Relaxed crystal structures

Ir2B (Fm-3m), relaxed in r2SCAN:
{"group": "Fm-3m", "cell": {"a": 5.302}, "sites": [["Ir", "8c", 0.25, 0.25, 0.25], ["B", "4a", 0, 0, 0]]}

Pt2B (Fm-3m), relaxed in r2SCAN:
{"group": "Fm-3m", "cell": {"a": 5.373}, "sites": [["Pt", "8c", 0.25, 0.25, 0.25], ["B", "4a", 0, 0, 0]]}

Os2Si (Fm-3m), relaxed in r2SCAN:
{"group": "Fm-3m", "cell": {"a": 5.623}, "sites": [["Os", "8c", 0.25, 0.25, 0.25], ["Si", "4a", 0, 0, 0]]}
